Relaxed point defects in Nd3Sr13Ta8Al8O48 (I-4)

Each is one defect in a periodic cell, named by the atoms that it adds and removes. Nearby atoms may have rearranged, and its site needn't be the most stable one. Unless it was free, the lattice is the bulk crystal's, which may come from another functional.

One O vacancy (Al8Nd3O47Sr13Ta8, net moment 1.9 μB), relaxed in r2SCAN:
79
Lattice="-5.5049 -5.5049 7.7841 -5.5049 5.5049 7.7841 -22.0197 0 15.5683" pbc="T T T"
O -4.238 -1.217 5.84
O -6.781 1.212 5.894
O -8.219 0.003 7.749
Nd -5.504 -0.004 7.772
O -6.97 -3.99 9.66
O -9.555 -1.505 9.733
O -12.265 -1.299 9.681
Ta -8.275 0.005 9.746
O -9.763 1.301 9.731
O -6.965 1.501 9.721
Ta -13.758 -0.007 9.758
O -9.551 3.998 9.763
O -11.024 -2.713 11.645
O -11.038 2.706 11.649
Sr -16.516 0.001 11.694
O -13.716 0.009 11.726
Sr -11.025 -0.003 11.689
O -15.028 -4.053 13.629
Ta -11.027 -2.752 13.613
O -15.254 -1.222 13.631
Al -13.777 0 13.634
O -15.019 1.452 13.579
Ta -11.019 2.747 13.617
O -12.519 -1.448 13.679
O -9.735 -1.222 13.706
Al -19.268 0.001 13.688
O -17.798 1.221 13.694
O -12.281 1.212 13.747
O -12.498 4.062 13.656
O -13.873 0.002 15.534
Sr -13.777 2.749 15.549
O -16.473 -2.708 15.607
Sr -13.777 -2.748 15.569
Nd -21.932 0.006 15.625
Nd -16.603 -0.01 15.607
O -16.466 2.697 15.6
Sr -19.255 2.77 15.587
Ta -19.274 -0.002 17.281
O -23.255 -1.277 17.404
O -17.972 -4.012 17.477
Al -16.516 -2.756 17.511
O -20.638 -1.531 17.472
O -17.695 -1.308 17.476
Ta -13.772 0.003 17.514
O -20.855 1.31 17.469
O -15.284 1.284 17.521
O -17.909 1.513 17.488
Al -16.518 2.752 17.507
O -20.582 4.012 17.548
O -22.082 -2.742 19.42
Sr -19.28 -2.631 19.392
Sr -21.936 -0.004 19.417
Sr -16.617 0.001 19.413
Sr -19.277 2.637 19.395
O -22.077 2.756 19.425
Sr -24.78 -2.745 19.477
O -24.715 -0.005 19.493
O -19.268 0.002 19.508
Sr -24.775 2.737 19.472
Ta -22.012 -2.742 21.4
O -20.715 -1.261 21.423
Al -24.778 0.003 21.4
Al -19.274 -0.003 21.372
O -26.045 1.44 21.388
Ta -22.026 2.745 21.405
O -26.023 -4.064 21.452
O -23.524 -1.448 21.454
O -23.346 1.267 21.456
O -23.521 4.076 21.466
O -24.901 -0.001 23.321
Sr -22.021 0.003 23.343
O -27.503 -2.661 23.393
O -27.531 2.659 23.387
Sr -24.782 2.729 23.351
O -28.738 -1.253 25.246
Al -27.534 -2.74 25.298
O -26.329 1.252 25.287
Al -27.538 2.742 25.292
O -30.274 -0.014 27.304
